Relaxed structures from a DFT study of BN adsorbed on Ru(10-15)

They can include metastable forms and reference structures, such as a clean host or a free molecule. Learned potentials proposed many of the starting structures, and made any amorphous part.

A slab (BNRu80), relaxed in rev-vdW-DF2 with the first 40 atoms held:
82
Lattice="12.5651 0 0 -1.1695 10.7792 0 0 0 22.5" pbc="T T F"
Ru 6.883 0.747 6
Ru 6.591 3.442 6
Ru 6.299 6.136 6
Ru 6.006 8.831 6
Ru 0.308 0.034 6.134
Ru 0.016 2.728 6.134
Ru -0.276 5.423 6.134
Ru -0.569 8.118 6.134
Ru 4.544 1.856 6.804
Ru 4.252 4.551 6.804
Ru 3.96 7.246 6.804
Ru 3.667 9.941 6.804
Ru 10.535 1.143 6.937
Ru 10.242 3.838 6.937
Ru 9.95 6.533 6.937
Ru 9.657 9.227 6.937
Ru 2.498 0.271 7.607
Ru 2.205 2.966 7.607
Ru 1.913 5.661 7.607
Ru 1.621 8.355 7.607
Ru 8.196 2.252 7.741
Ru 7.903 4.947 7.741
Ru 7.611 7.642 7.741
Ru 7.318 10.337 7.741
Ru 0.159 1.381 8.411
Ru -0.134 4.075 8.411
Ru -0.426 6.77 8.411
Ru -0.718 9.465 8.411
Ru 6.149 0.667 8.544
Ru 5.857 3.362 8.544
Ru 5.564 6.057 8.544
Ru 5.272 8.752 8.544
Ru 10.385 2.49 9.214
Ru 10.092 5.185 9.214
Ru 9.8 7.88 9.214
Ru 9.508 10.574 9.214
Ru 3.81 1.777 9.348
Ru 3.518 4.471 9.348
Ru 3.225 7.166 9.348
Ru 2.933 9.861 9.348
Ru 8.332 0.912 10.007
Ru 8.056 3.6 10.01
Ru 7.748 6.287 10.007
Ru 7.449 8.988 10.006
Ru 1.766 0.194 10.119
Ru 1.476 2.886 10.114
Ru 1.186 5.581 10.114
Ru 0.891 8.273 10.121
Ru 6.002 2.023 10.799
Ru 5.708 4.702 10.803
Ru 5.42 7.41 10.797
Ru 5.124 10.095 10.798
Ru 11.078 9.382 10.949
Ru 11.98 1.286 10.963
Ru 11.675 3.994 10.957
Ru 11.391 6.703 10.963
Ru 3.637 3.124 11.645
Ru 3.349 5.814 11.649
Ru 3.049 8.515 11.643
Ru 3.924 0.42 11.654
Ru 9.629 2.406 11.734
Ru 9.336 5.104 11.733
Ru 9.053 7.744 11.691
Ru 8.75 10.546 11.691
Ru 1.609 1.56 12.325
Ru 1.284 4.23 12.327
Ru 1.027 6.901 12.326
Ru 0.694 9.618 12.321
Ru 7.536 0.835 12.473
Ru 7.267 3.517 12.476
Ru 6.954 6.193 12.476
Ru 6.701 8.909 12.586
Ru 11.92 2.66 13.1
Ru 11.628 5.348 13.101
Ru 11.279 8.061 13.147
Ru 10.991 10.714 13.148
Ru 5.312 1.941 13.232
Ru 5.025 4.633 13.237
Ru 4.737 7.332 13.232
Ru 4.446 10.027 13.234
B 8.676 9.12 13.392
N 9.923 9.255 14.022

A slab (BNRu80), relaxed in rev-vdW-DF2 with the first 40 atoms held:
82
Lattice="12.5651 0 0 -1.1695 10.7792 0 0 0 22.5" pbc="T T F"
Ru 6.883 0.747 6
Ru 6.591 3.442 6
Ru 6.299 6.136 6
Ru 6.006 8.831 6
Ru 0.308 0.034 6.134
Ru 0.016 2.728 6.134
Ru -0.276 5.423 6.134
Ru -0.569 8.118 6.134
Ru 4.544 1.856 6.804
Ru 4.252 4.551 6.804
Ru 3.96 7.246 6.804
Ru 3.667 9.941 6.804
Ru 10.535 1.143 6.937
Ru 10.242 3.838 6.937
Ru 9.95 6.533 6.937
Ru 9.657 9.227 6.937
Ru 2.498 0.271 7.607
Ru 2.205 2.966 7.607
Ru 1.913 5.661 7.607
Ru 1.621 8.355 7.607
Ru 8.196 2.252 7.741
Ru 7.903 4.947 7.741
Ru 7.611 7.642 7.741
Ru 7.318 10.337 7.741
Ru 0.159 1.381 8.411
Ru -0.134 4.075 8.411
Ru -0.426 6.77 8.411
Ru -0.718 9.465 8.411
Ru 6.149 0.667 8.544
Ru 5.857 3.362 8.544
Ru 5.564 6.057 8.544
Ru 5.272 8.752 8.544
Ru 10.385 2.49 9.214
Ru 10.092 5.185 9.214
Ru 9.8 7.88 9.214
Ru 9.508 10.574 9.214
Ru 3.81 1.777 9.348
Ru 3.518 4.471 9.348
Ru 3.225 7.166 9.348
Ru 2.933 9.861 9.348
Ru 8.349 0.905 10.01
Ru 8.04 3.592 10.007
Ru 7.741 6.293 10.006
Ru 7.455 8.996 10.007
Ru 1.768 0.191 10.114
Ru 1.478 2.886 10.114
Ru 1.183 5.578 10.121
Ru 0.889 8.279 10.119
Ru 6.001 2.007 10.803
Ru 5.712 4.715 10.797
Ru 5.417 7.4 10.798
Ru 5.125 10.107 10.799
Ru 11.371 6.687 10.949
Ru 11.967 1.299 10.957
Ru 11.683 4.009 10.963
Ru 11.103 9.37 10.963
Ru 3.93 0.429 11.645
Ru 3.642 3.119 11.649
Ru 3.342 5.82 11.643
Ru 9.629 2.409 11.733
Ru 9.345 5.049 11.691
Ru 9.042 7.852 11.691
Ru 3.047 8.505 11.654
Ru 8.752 10.49 11.734
Ru 1.576 1.535 12.327
Ru 1.319 4.207 12.325
Ru 0.987 6.924 12.321
Ru 0.732 9.644 12.325
Ru 7.56 0.822 12.476
Ru 7.246 3.498 12.476
Ru 6.659 8.919 12.473
Ru 6.993 6.214 12.585
Ru 11.92 2.653 13.101
Ru 11.572 5.367 13.147
Ru 11.283 8.019 13.148
Ru 11.043 10.745 13.1
Ru 5.318 1.938 13.237
Ru 5.03 4.637 13.232
Ru 4.738 7.332 13.234
Ru 4.435 10.025 13.231
B 8.968 6.425 13.392
N 10.215 6.56 14.022

A slab (BNRu80), relaxed in rev-vdW-DF2 with the first 40 atoms held:
82
Lattice="12.5651 0 0 -1.1695 10.7792 0 0 0 22.5" pbc="T T F"
Ru 6.883 0.747 6
Ru 6.591 3.442 6
Ru 6.299 6.136 6
Ru 6.006 8.831 6
Ru 0.308 0.034 6.134
Ru 0.016 2.728 6.134
Ru -0.276 5.423 6.134
Ru -0.569 8.118 6.134
Ru 4.544 1.856 6.804
Ru 4.252 4.551 6.804
Ru 3.96 7.246 6.804
Ru 3.667 9.941 6.804
Ru 10.535 1.143 6.937
Ru 10.242 3.838 6.937
Ru 9.95 6.533 6.937
Ru 9.657 9.227 6.937
Ru 2.498 0.271 7.607
Ru 2.205 2.966 7.607
Ru 1.913 5.661 7.607
Ru 1.621 8.355 7.607
Ru 8.196 2.252 7.741
Ru 7.903 4.947 7.741
Ru 7.611 7.642 7.741
Ru 7.318 10.337 7.741
Ru 0.159 1.381 8.411
Ru -0.134 4.075 8.411
Ru -0.426 6.77 8.411
Ru -0.718 9.465 8.411
Ru 6.149 0.667 8.544
Ru 5.857 3.362 8.544
Ru 5.564 6.057 8.544
Ru 5.272 8.752 8.544
Ru 10.385 2.49 9.214
Ru 10.092 5.185 9.214
Ru 9.8 7.88 9.214
Ru 9.508 10.574 9.214
Ru 3.81 1.777 9.348
Ru 3.518 4.471 9.348
Ru 3.225 7.166 9.348
Ru 2.933 9.861 9.348
Ru 8.353 0.906 10.009
Ru 8.057 3.604 10.018
Ru 7.738 6.293 9.988
Ru 7.473 8.989 10.019
Ru 1.764 0.198 10.104
Ru 1.475 2.879 10.104
Ru 1.187 5.579 10.117
Ru 0.895 8.28 10.115
Ru 5.999 2.006 10.792
Ru 5.701 4.714 10.801
Ru 5.409 7.399 10.802
Ru 5.119 10.108 10.792
Ru 11.967 1.299 10.941
Ru 11.408 6.691 10.948
Ru 11.677 4.009 10.956
Ru 11.096 9.367 10.956
Ru 3.928 0.429 11.636
Ru 3.637 3.114 11.637
Ru 3.339 5.818 11.635
Ru 3.056 8.511 11.638
Ru 9.625 2.413 11.741
Ru 8.749 10.488 11.742
Ru 9.355 5.058 11.761
Ru 9.053 7.845 11.759
Ru 1.573 1.534 12.317
Ru 1.345 4.197 12.313
Ru 1.021 6.93 12.329
Ru 0.753 9.658 12.313
Ru 7.555 0.82 12.469
Ru 7.23 3.472 12.473
Ru 6.637 8.941 12.472
Ru 6.868 6.199 12.579
Ru 11.908 2.648 13.091
Ru 11.696 5.358 13.124
Ru 11.399 8.056 13.126
Ru 11.03 10.746 13.09
Ru 5.308 1.934 13.232
Ru 4.993 4.62 13.237
Ru 4.7 7.338 13.24
Ru 4.427 10.031 13.231
N 8.659 6.393 13.282
B 9.999 6.535 13.597

A slab (BNRu80), relaxed in rev-vdW-DF2 with the first 40 atoms held:
82
Lattice="12.5651 0 0 -1.1695 10.7792 0 0 0 22.5" pbc="T T F"
Ru 6.883 0.747 6
Ru 6.591 3.442 6
Ru 6.299 6.136 6
Ru 6.006 8.831 6
Ru 0.308 0.034 6.134
Ru 0.016 2.728 6.134
Ru -0.276 5.423 6.134
Ru -0.569 8.118 6.134
Ru 4.544 1.856 6.804
Ru 4.252 4.551 6.804
Ru 3.96 7.246 6.804
Ru 3.667 9.941 6.804
Ru 10.535 1.143 6.937
Ru 10.242 3.838 6.937
Ru 9.95 6.533 6.937
Ru 9.657 9.227 6.937
Ru 2.498 0.271 7.607
Ru 2.205 2.966 7.607
Ru 1.913 5.661 7.607
Ru 1.621 8.355 7.607
Ru 8.196 2.252 7.741
Ru 7.903 4.947 7.741
Ru 7.611 7.642 7.741
Ru 7.318 10.337 7.741
Ru 0.159 1.381 8.411
Ru -0.134 4.075 8.411
Ru -0.426 6.77 8.411
Ru -0.718 9.465 8.411
Ru 6.149 0.667 8.544
Ru 5.857 3.362 8.544
Ru 5.564 6.057 8.544
Ru 5.272 8.752 8.544
Ru 10.385 2.49 9.214
Ru 10.092 5.185 9.214
Ru 9.8 7.88 9.214
Ru 9.508 10.574 9.214
Ru 3.81 1.777 9.348
Ru 3.518 4.471 9.348
Ru 3.225 7.166 9.348
Ru 2.933 9.861 9.348
Ru 8.336 0.905 10.024
Ru 8.057 3.601 10.011
Ru 7.761 6.295 10.011
Ru 7.474 8.99 10.012
Ru 1.752 0.191 10.124
Ru 1.473 2.885 10.123
Ru 1.186 5.581 10.119
Ru 0.888 8.276 10.123
Ru 5.993 2.026 10.813
Ru 5.712 4.704 10.794
Ru 5.419 7.412 10.793
Ru 5.119 10.087 10.812
Ru 11.974 1.296 10.929
Ru 11.678 3.994 10.932
Ru 11.382 6.692 10.934
Ru 11.098 9.386 10.928
Ru 3.964 0.431 11.518
Ru 3.629 3.127 11.641
Ru 3.347 5.816 11.65
Ru 3.045 8.504 11.64
Ru 9.334 5.102 11.746
Ru 9.611 2.405 11.757
Ru 9.041 7.793 11.751
Ru 8.724 10.495 11.773
Ru 1.28 4.229 12.33
Ru 0.99 6.922 12.33
Ru 1.592 1.533 12.403
Ru 0.718 9.624 12.405
Ru 7.566 0.819 12.476
Ru 7.272 3.52 12.476
Ru 6.963 6.21 12.471
Ru 6.686 8.901 12.478
Ru 11.879 2.652 13.074
Ru 11.593 5.349 13.076
Ru 11.303 8.045 13.076
Ru 10.942 10.73 13.076
Ru 5.028 4.624 13.223
Ru 4.73 7.342 13.222
Ru 5.206 1.974 13.294
Ru 4.344 9.97 13.293
B 3.139 0.323 13.525
N 4.335 0.471 14.282
